Relaxed point defects in SiO2 (Pm-3m)

Each is one defect in a periodic cell, named by the atoms that it adds and removes. Nearby atoms may have rearranged, and its site needn't be the most stable one. Unless it was free, the lattice is the bulk crystal's, which may come from another functional.

One O vacancy (O47Si24, charge +2), loosely relaxed in r2SCAN:
71
Lattice="11.9094 0 0 0 11.9094 0 0 0 11.9094" pbc="T T T"
Si 4.398 2.208 0.01
O 5.973 2.502 0.024
O 3.581 3.581 0.016
Si 2.209 4.398 0
O 2.501 5.972 0.048
O 9.384 5.952 0.011
Si 2.173 7.547 0.007
O 3.548 8.359 0.002
O 7.946 1.334 1.326
O 4.004 1.352 1.344
O 1.329 3.987 1.314
O 10.564 4.001 1.332
O 10.574 7.923 1.295
O 1.326 7.953 1.332
O 4.021 10.587 1.309
O 7.91 10.585 1.27
Si 4.444 0.008 2.094
Si 0 4.434 2.086
Si 11.895 7.559 2.132
Si 7.561 11.899 2.123
O 5.989 0.006 2.497
O 0.004 5.981 2.476
O 0.006 3.619 3.529
O 11.872 8.352 3.537
O 3.618 11.904 3.529
O 8.372 11.863 3.516
O 10.517 1.368 3.996
O 1.377 10.501 4.011
O 10.692 10.68 4.022
Si 11.883 9.672 4.402
Si 9.685 11.877 4.39
Si 11.361 2.569 4.509
Si 2.571 11.359 4.516
O 9.372 0.033 5.948
O 11.824 2.642 5.985
O 0.028 9.368 5.963
O 2.64 11.844 5.985
Si 11.895 9.715 7.546
Si 9.703 11.902 7.536
Si 11.878 2.189 7.591
Si 2.182 11.894 7.591
O 1.315 1.328 7.733
O 10.566 1.325 7.879
O 1.318 10.583 7.88
O 10.581 10.592 7.86
O 8.339 0.003 8.347
O 3.533 0.036 8.403
O 0.017 3.541 8.401
O 11.908 8.361 8.37
O 5.947 0.007 9.39
O 0.009 5.957 9.37
Si 11.902 7.525 9.741
Si 7.521 11.898 9.732
Si 4.389 0.014 9.771
Si 0.022 4.403 9.764
O 7.898 10.557 10.544
O 4.006 1.33 10.622
O 7.909 1.298 10.595
O 1.356 4.024 10.59
O 10.618 4.012 10.613
O 1.307 7.903 10.601
O 10.567 7.888 10.569
O 3.992 10.592 10.589
Si 7.547 2.172 11.903
O 8.361 3.547 11.888
Si 9.715 4.385 11.899
Si 9.71 7.526 11.889
O 8.337 8.337 11.894
O 5.951 9.382 11.889
Si 4.384 9.715 11.887
Si 7.525 9.71 11.869

One O vacancy (O47Si24), loosely relaxed in r2SCAN:
71
Lattice="11.9094 0 0 0 11.9094 0 0 0 11.9094" pbc="T T T"
Si 7.522 2.167 0.011
Si 9.793 4.358 0.012
Si 2.167 7.523 0.011
Si 4.357 9.795 0.011
O 8.508 3.416 0.063
Si 9.69 7.456 0.083
O 3.416 8.509 0.061
Si 7.456 9.691 0.083
O 8.377 8.378 0.217
O 4.199 1.405 1.212
O 1.405 4.2 1.212
O 10.69 4.076 1.33
O 4.074 10.691 1.33
O 7.622 1.342 1.393
O 1.342 7.625 1.393
O 10.615 7.631 1.399
O 7.631 10.615 1.4
Si 4.308 0.129 2.193
Si 0.129 4.31 2.193
Si 7.349 0.027 2.29
Si 0.027 7.35 2.289
O 5.81 0.058 2.817
O 0.059 5.811 2.817
O 3.183 0.294 3.335
O 0.294 3.185 3.335
O 8.346 0.035 3.544
O 0.035 8.347 3.544
O 10.723 1.122 4.043
O 1.121 10.723 4.042
O 10.41 10.411 4.118
Si 1.921 0.206 4.35
Si 0.206 1.923 4.351
Si 11.833 9.689 4.411
Si 9.689 11.834 4.411
O 2.512 0.139 5.873
O 0.138 2.514 5.875
O 9.281 0.013 5.97
O 0.013 9.282 5.97
Si 2.211 0.032 7.464
Si 9.75 0.054 7.513
Si 0.03 2.213 7.466
Si 0.053 9.75 7.513
O 10.561 1.425 7.788
O 1.424 10.562 7.788
O 10.708 10.709 7.833
O 1.297 1.298 7.908
O 3.588 0.015 8.297
O 0.014 3.589 8.299
O 11.869 8.46 8.454
O 8.459 11.87 8.454
O 11.853 6.011 9.335
O 6.01 11.855 9.336
Si 4.431 0.015 9.668
Si 0.013 4.433 9.668
Si 11.833 7.565 9.779
Si 7.564 11.834 9.779
O 4.106 1.373 10.48
O 1.372 4.11 10.481
O 10.653 4.029 10.59
O 4.028 10.655 10.589
O 7.917 1.217 10.679
O 1.216 7.917 10.678
O 10.509 7.881 10.658
O 7.881 10.509 10.658
O 6.017 2.71 11.723
O 2.71 6.019 11.724
Si 4.472 2.259 11.781
O 3.579 3.58 11.794
Si 2.259 4.473 11.781
O 9.287 5.894 11.886
O 5.893 9.289 11.886

One O vacancy (O47Si24, charge +1, atomic moments summing to 0.5 μB), loosely relaxed in r2SCAN:
71
Lattice="11.9094 0 0 0 11.9094 0 0 0 11.9094" pbc="T T T"
Si 7.527 2.167 0.005
Si 9.787 4.359 0.001
Si 2.165 7.528 0.005
Si 4.358 9.787 0.001
O 8.511 3.414 0.065
Si 9.685 7.458 0.084
O 3.413 8.511 0.064
Si 7.458 9.685 0.084
O 8.373 8.373 0.227
O 4.195 1.428 1.208
O 1.428 4.195 1.209
O 10.698 4.06 1.314
O 4.06 10.698 1.314
O 7.62 1.35 1.395
O 1.349 7.622 1.395
O 10.616 7.644 1.398
O 7.644 10.617 1.398
Si 4.342 0.136 2.144
Si 0.135 4.343 2.144
Si 7.353 0.029 2.273
Si 0.028 7.353 2.273
O 5.814 0.055 2.809
O 0.055 5.815 2.81
O 3.212 0.288 3.324
O 0.287 3.214 3.324
O 8.338 0.048 3.544
O 0.045 8.339 3.544
O 10.718 1.095 4.035
O 1.094 10.719 4.035
O 10.401 10.403 4.109
Si 2.07 0.017 4.378
Si 0.016 2.071 4.378
Si 11.797 9.652 4.421
Si 9.651 11.798 4.422
O 2.51 0.169 5.899
O 0.169 2.511 5.899
O 9.289 0.017 5.976
O 0.016 9.29 5.976
Si 2.21 0.028 7.519
Si 9.742 0.048 7.527
Si 0.027 2.211 7.519
Si 0.047 9.743 7.527
O 10.556 1.427 7.776
O 1.426 10.557 7.776
O 10.715 10.716 7.834
O 1.298 1.299 7.925
O 3.6 0.014 8.297
O 0.013 3.601 8.298
O 11.866 8.457 8.457
O 8.456 11.867 8.456
O 11.861 6.017 9.339
O 6.016 11.863 9.34
Si 4.443 0.014 9.676
Si 0.012 4.445 9.677
Si 11.827 7.568 9.788
Si 7.567 11.828 9.788
O 4.093 1.368 10.48
O 1.367 4.095 10.481
O 10.648 4.029 10.581
O 4.029 10.65 10.582
O 7.933 1.207 10.685
O 1.206 7.934 10.685
O 10.499 7.883 10.658
O 7.881 10.501 10.658
O 6.023 2.701 11.707
O 2.702 6.025 11.708
Si 4.477 2.271 11.762
O 3.59 3.592 11.773
Si 2.27 4.479 11.763
O 9.293 5.894 11.899
O 5.894 9.295 11.9
